Relaxed surfaces of Nb3GaC2 (P63/mmc)

Miller indices refer to the conventional cell with roughly a = 3.1 Å, c = 19.1 Å. A slab's termination, or an adsorbate's site, needn't be the most stable one. Unless it was free, the lattice is the bulk crystal's, which may come from another functional.

A (0001) slab (4 C, 2 Ga and 6 Nb atoms), relaxed in RPBE with the first 6 atoms held:
12
Lattice="3.1452 0 0 -1.5726 2.7238 0 0 0 31.6968" pbc="T T F"
Ga 0 0 6.099
Nb 1.573 0.908 8.364
C 0 1.816 9.592
Nb 0 0 10.927
C 1.573 0.908 12.257
Nb 0 1.816 13.483
Ga 0 0 15.716
Nb 0 1.816 17.937
C 1.573 0.908 19.15
Nb 0 0 20.484
C 0 1.816 21.845
Nb 1.573 0.908 22.98

A (0001) slab with OH added as an adsorbate (16 C, 8 Ga, 1 H, 24 Nb and 1 O atoms), relaxed in RPBE with the first 24 atoms held:
50
Lattice="6.2903 0 0 -3.1452 5.4476 0 0 0 31.6968" pbc="T T F"
Ga 0 0 6.099
Ga 3.145 0 6.099
Ga -1.573 2.724 6.099
Ga 1.573 2.724 6.099
Nb 1.573 0.908 8.364
Nb 4.718 0.908 8.364
Nb 0 3.632 8.364
Nb 3.145 3.632 8.364
C 0 1.816 9.592
C 3.145 1.816 9.592
C -1.573 4.54 9.592
C 1.573 4.54 9.592
Nb 0 0 10.927
Nb 3.145 0 10.927
Nb -1.573 2.724 10.927
Nb 1.573 2.724 10.927
C 1.573 0.908 12.257
C 4.718 0.908 12.257
C 0 3.632 12.257
C 3.145 3.632 12.257
Nb 0 1.816 13.483
Nb 3.145 1.816 13.483
Nb -1.573 4.54 13.483
Nb 1.573 4.54 13.483
Ga 3.142 0.005 15.714
Ga 1.574 2.72 15.714
Ga 4.71 2.72 15.714
Ga 3.142 5.447 15.712
Nb -0.007 1.814 17.93
Nb 3.138 1.814 17.941
Nb -1.579 4.537 17.93
Nb 1.565 4.537 17.93
C -0.007 3.629 19.148
C 1.565 0.905 19.156
C 4.711 0.905 19.156
C 3.138 3.63 19.156
Nb -1.568 2.728 20.484
Nb 1.554 2.728 20.484
Nb -0.007 5.432 20.484
Nb 3.138 5.445 20.475
C 3.138 1.814 21.8
C -0.007 1.826 21.86
C -1.569 4.531 21.86
C 1.555 4.531 21.86
Nb 1.569 0.908 23.013
Nb 4.707 0.908 23.013
Nb -0.007 3.629 22.996
Nb 3.138 3.625 23.013
O 3.138 1.813 24.416
H 3.138 1.813 25.384

A (0001) slab with OH added as an adsorbate (16 C, 8 Ga, 1 H, 24 Nb and 1 O atoms), relaxed in RPBE with the first 24 atoms held:
50
Lattice="6.2903 0 0 -3.1452 5.4476 0 0 0 31.6968" pbc="T T F"
Ga 0 0 6.099
Ga 3.145 0 6.099
Ga -1.573 2.724 6.099
Ga 1.573 2.724 6.099
Nb 1.573 0.908 8.364
Nb 4.718 0.908 8.364
Nb 0 3.632 8.364
Nb 3.145 3.632 8.364
C 0 1.816 9.592
C 3.145 1.816 9.592
C -1.573 4.54 9.592
C 1.573 4.54 9.592
Nb 0 0 10.927
Nb 3.145 0 10.927
Nb -1.573 2.724 10.927
Nb 1.573 2.724 10.927
C 1.573 0.908 12.257
C 4.718 0.908 12.257
C 0 3.632 12.257
C 3.145 3.632 12.257
Nb 0 1.816 13.483
Nb 3.145 1.816 13.483
Nb -1.573 4.54 13.483
Nb 1.573 4.54 13.483
Ga 0.003 0.003 15.717
Ga 3.149 0.002 15.715
Ga -1.568 2.725 15.717
Ga 1.574 2.725 15.717
Nb 0.007 1.819 17.943
Nb 3.152 1.82 17.936
Nb -1.567 4.542 17.936
Nb 1.581 4.542 17.936
C 3.152 3.634 19.145
C 1.581 0.91 19.162
C 4.722 0.91 19.162
C 0.007 3.637 19.162
Nb 0.007 0.009 20.506
Nb 3.152 0.003 20.48
Nb -1.56 2.724 20.506
Nb 1.574 2.724 20.506
C 0.007 1.819 21.844
C 3.152 1.815 21.845
C -1.563 4.544 21.844
C 1.576 4.544 21.845
Nb 1.601 0.898 23.011
Nb 4.703 0.898 23.012
Nb 3.152 3.635 22.974
Nb 0.007 3.66 23.011
O 3.153 0.004 24.48
H 3.153 0.004 25.447
